Relaxed structures from a DFT study of atomic B adsorbed on Ni(111)

They can include metastable forms and reference structures, such as a clean host or a free molecule. Learned potentials proposed many of the starting structures, and made any amorphous part.

A slab (BNi64, net moment 38.2 μB), relaxed in rev-vdW-DF2 with the first 32 atoms held:
65
Lattice="9.8909 0 0 -4.9455 8.5658 0 0 0 20" pbc="T T F"
Ni 0 0 6
Ni 2.473 0 6
Ni 4.946 0 6
Ni 7.418 0 6
Ni -1.236 2.141 6
Ni 1.236 2.141 6
Ni 3.709 2.141 6
Ni 6.182 2.141 6
Ni -2.473 4.283 6
Ni 0 4.283 6
Ni 2.473 4.283 6
Ni 4.946 4.283 6
Ni -3.709 6.424 6
Ni -1.236 6.424 6
Ni 1.236 6.424 6
Ni 3.709 6.424 6
Ni 0 1.428 8.019
Ni 2.473 1.428 8.019
Ni 4.946 1.428 8.019
Ni 7.418 1.428 8.019
Ni -1.236 3.569 8.019
Ni 1.236 3.569 8.019
Ni 3.709 3.569 8.019
Ni 6.182 3.569 8.019
Ni -2.473 5.71 8.019
Ni 0 5.71 8.019
Ni 2.473 5.71 8.019
Ni 4.946 5.71 8.019
Ni -3.709 7.852 8.019
Ni -1.236 7.852 8.019
Ni 1.236 7.852 8.019
Ni 3.709 7.852 8.019
Ni 1.239 0.706 10.033
Ni 3.715 0.705 10.033
Ni 6.183 0.709 10.036
Ni 8.662 0.709 10.036
Ni 2.477 2.847 10.033
Ni 0.004 2.851 10.03
Ni 4.95 2.851 10.031
Ni 7.422 2.856 10.036
Ni -1.235 4.995 10.034
Ni 1.238 4.994 10.033
Ni 3.717 4.995 10.033
Ni 6.192 4.995 10.034
Ni -2.469 7.135 10.027
Ni 0.001 7.137 10.033
Ni 2.477 7.135 10.03
Ni 4.953 7.138 10.033
Ni 4.965 0.005 12.037
Ni 9.884 0.005 12.038
Ni -1.232 2.138 12.031
Ni 6.189 2.138 12.031
Ni 1.233 2.154 12.032
Ni 3.723 2.154 12.033
Ni 0.016 4.266 12.032
Ni 2.478 4.279 12.031
Ni 4.941 4.264 12.033
Ni 7.424 4.264 12.039
Ni 1.259 6.418 12.031
Ni 3.697 6.42 12.032
Ni 2.479 8.564 12.031
Ni 2.48 0.072 12.067
Ni -1.17 6.386 12.068
Ni 6.122 6.38 12.068
B -2.474 7.137 13.156

A slab (BNi64, net moment 38.3 μB), relaxed in rev-vdW-DF2 with the first 32 atoms held:
65
Lattice="9.8909 0 0 -4.9455 8.5658 0 0 0 20" pbc="T T F"
Ni 0 0 6
Ni 2.473 0 6
Ni 4.946 0 6
Ni 7.418 0 6
Ni -1.236 2.141 6
Ni 1.236 2.141 6
Ni 3.709 2.141 6
Ni 6.182 2.141 6
Ni -2.473 4.283 6
Ni 0 4.283 6
Ni 2.473 4.283 6
Ni 4.946 4.283 6
Ni -3.709 6.424 6
Ni -1.236 6.424 6
Ni 1.236 6.424 6
Ni 3.709 6.424 6
Ni 0 1.428 8.019
Ni 2.473 1.428 8.019
Ni 4.946 1.428 8.019
Ni 7.418 1.428 8.019
Ni -1.236 3.569 8.019
Ni 1.236 3.569 8.019
Ni 3.709 3.569 8.019
Ni 6.182 3.569 8.019
Ni -2.473 5.71 8.019
Ni 0 5.71 8.019
Ni 2.473 5.71 8.019
Ni 4.946 5.71 8.019
Ni -3.709 7.852 8.019
Ni -1.236 7.852 8.019
Ni 1.236 7.852 8.019
Ni 3.709 7.852 8.019
Ni 1.243 0.712 10.033
Ni 3.712 0.712 10.033
Ni 6.182 0.711 10.034
Ni 8.664 0.711 10.034
Ni 2.476 2.849 10.032
Ni 0.005 2.851 10.028
Ni 4.949 2.851 10.027
Ni 7.423 2.851 10.028
Ni -1.232 4.993 10.028
Ni 1.242 4.989 10.034
Ni 3.712 4.989 10.035
Ni 6.185 4.994 10.029
Ni -2.468 7.137 10.028
Ni 0.002 7.138 10.034
Ni 2.477 7.134 10.03
Ni 4.953 7.138 10.035
Ni 6.196 2.14 12.027
Ni 8.652 2.142 12.027
Ni -2.468 4.28 12.027
Ni -0.002 4.285 12.027
Ni 2.478 4.296 12.039
Ni 4.958 4.286 12.028
Ni -1.228 6.412 12.027
Ni 1.244 6.422 12.028
Ni 3.715 6.421 12.029
Ni 6.186 6.412 12.028
Ni 0.02 8.554 12.04
Ni 2.479 8.561 12.028
Ni 4.936 8.554 12.039
Ni 1.201 2.16 12.092
Ni 3.759 2.165 12.092
Ni -2.468 8.51 12.093
B 2.484 1.422 13.219

A slab (BNi64, net moment 38.3 μB), relaxed in rev-vdW-DF2 with the first 32 atoms held:
65
Lattice="9.8909 0 0 -4.9455 8.5658 0 0 0 20" pbc="T T F"
Ni 0 0 6
Ni 2.473 0 6
Ni 4.946 0 6
Ni 7.418 0 6
Ni -1.236 2.141 6
Ni 1.236 2.141 6
Ni 3.709 2.141 6
Ni 6.182 2.141 6
Ni -2.473 4.283 6
Ni 0 4.283 6
Ni 2.473 4.283 6
Ni 4.946 4.283 6
Ni -3.709 6.424 6
Ni -1.236 6.424 6
Ni 1.236 6.424 6
Ni 3.709 6.424 6
Ni 0 1.428 8.019
Ni 2.473 1.428 8.019
Ni 4.946 1.428 8.019
Ni 7.418 1.428 8.019
Ni -1.236 3.569 8.019
Ni 1.236 3.569 8.019
Ni 3.709 3.569 8.019
Ni 6.182 3.569 8.019
Ni -2.473 5.71 8.019
Ni 0 5.71 8.019
Ni 2.473 5.71 8.019
Ni 4.946 5.71 8.019
Ni -3.709 7.852 8.019
Ni -1.236 7.852 8.019
Ni 1.236 7.852 8.019
Ni 3.709 7.852 8.019
Ni 1.245 0.714 10.035
Ni 3.715 0.712 10.028
Ni 6.185 0.714 10.035
Ni 8.66 0.71 10.031
Ni 0.01 2.853 10.035
Ni 2.48 2.854 10.033
Ni 4.949 2.853 10.034
Ni 7.419 2.853 10.035
Ni -1.231 4.993 10.029
Ni 1.242 4.993 10.029
Ni 3.714 4.991 10.033
Ni 6.186 4.993 10.028
Ni -2.469 7.136 10.03
Ni 0.006 7.135 10.029
Ni 2.479 7.131 10.035
Ni 4.949 7.13 10.035
Ni -1.23 2.136 12.03
Ni 1.227 2.129 12.039
Ni 6.202 2.13 12.041
Ni -2.458 4.281 12.027
Ni -0.003 4.283 12.028
Ni -3.696 6.427 12.028
Ni -1.231 6.421 12.027
Ni 1.234 6.426 12.028
Ni 3.715 6.438 12.039
Ni -4.94 8.562 12.03
Ni -2.468 8.553 12.028
Ni 0.009 8.553 12.027
Ni 2.48 8.563 12.03
Ni 3.714 2.085 12.093
Ni 2.438 4.303 12.093
Ni 4.997 4.307 12.094
B 3.721 3.562 13.219
